Relaxed surfaces of ErNi2P2 (I4/mmm)

Miller indices refer to the conventional cell with roughly a = 3.8 Å, c = 9.3 Å. A slab's termination, or an adsorbate's site, needn't be the most stable one. Unless it was free, the lattice is the bulk crystal's, which may come from another functional.

A (116) slab (8 Er, 16 Ni and 16 P atoms), relaxed in r2SCAN:
40
Lattice="5.4274 0 0 0 9.367 0 0 0 25.3763" pbc="T T F"
P 0 2.774 7.638
Er 0 0.009 8.114
Ni 1.189 4.581 8.236
Ni 4.238 4.581 8.236
P 0 6.473 8.235
P 2.714 0.393 8.827
Ni 1.384 2.221 9.332
Ni 4.043 2.221 9.332
Er 2.714 6.951 9.338
P 2.714 4.002 9.629
P 0 7.528 10.315
Er 0 4.582 10.719
Ni 1.364 9.292 10.673
Ni 4.064 9.292 10.673
P 0 1.671 11.013
P 2.714 5.158 11.651
Er 2.714 2.223 12.024
Ni 1.35 6.919 12.003
Ni 4.078 6.919 12.003
P 2.714 8.686 12.352
P 0 2.77 13.024
Ni 1.364 4.537 13.373
Ni 4.063 4.537 13.373
Er 0 9.233 13.352
P 0 6.299 13.725
P 2.714 0.418 14.364
Ni 1.35 2.164 14.704
Ni 4.078 2.164 14.704
Er 2.714 6.874 14.657
P 2.714 3.928 15.061
P 0 7.454 15.747
Er 0 4.506 16.038
Ni 1.329 9.235 16.044
Ni 4.098 9.235 16.044
P 0 1.696 16.55
P 2.714 4.984 17.141
Ni 1.525 6.875 17.14
Ni 3.903 6.875 17.14
Er 2.714 2.08 17.262
P 2.714 8.682 17.739

A (001) slab (6 Er, 12 Ni and 12 P atoms), relaxed in r2SCAN:
30
Lattice="3.8378 0 0 0 7.6755 0 0 0 29.1782" pbc="T T F"
Er 0 0.006 7.922
P 1.919 1.869 8.697
P 1.919 5.819 8.694
Ni 1.919 3.844 9.875
Ni 0 5.745 9.95
Ni 0 1.939 9.953
Ni 1.919 0.003 10.079
P 0 0.001 11.147
P 0 3.844 11.082
Er 1.919 1.938 12.252
Er 1.919 5.744 12.267
P 0 0 13.426
P 0 3.838 13.389
Ni 1.919 0.013 14.572
Ni 0 1.931 14.579
Ni 1.919 3.825 14.599
Ni 0 5.744 14.606
P 1.919 1.918 15.789
P 1.919 5.756 15.752
Er 0 0.012 16.912
Er 0 3.819 16.926
P 1.919 5.755 18.031
P 1.919 1.912 18.097
Ni 0 5.754 19.099
Ni 1.919 0.012 19.228
Ni 1.919 3.817 19.225
Ni 0 1.912 19.303
P 0 3.888 20.481
P 0 7.613 20.484
Er 1.919 5.751 21.256
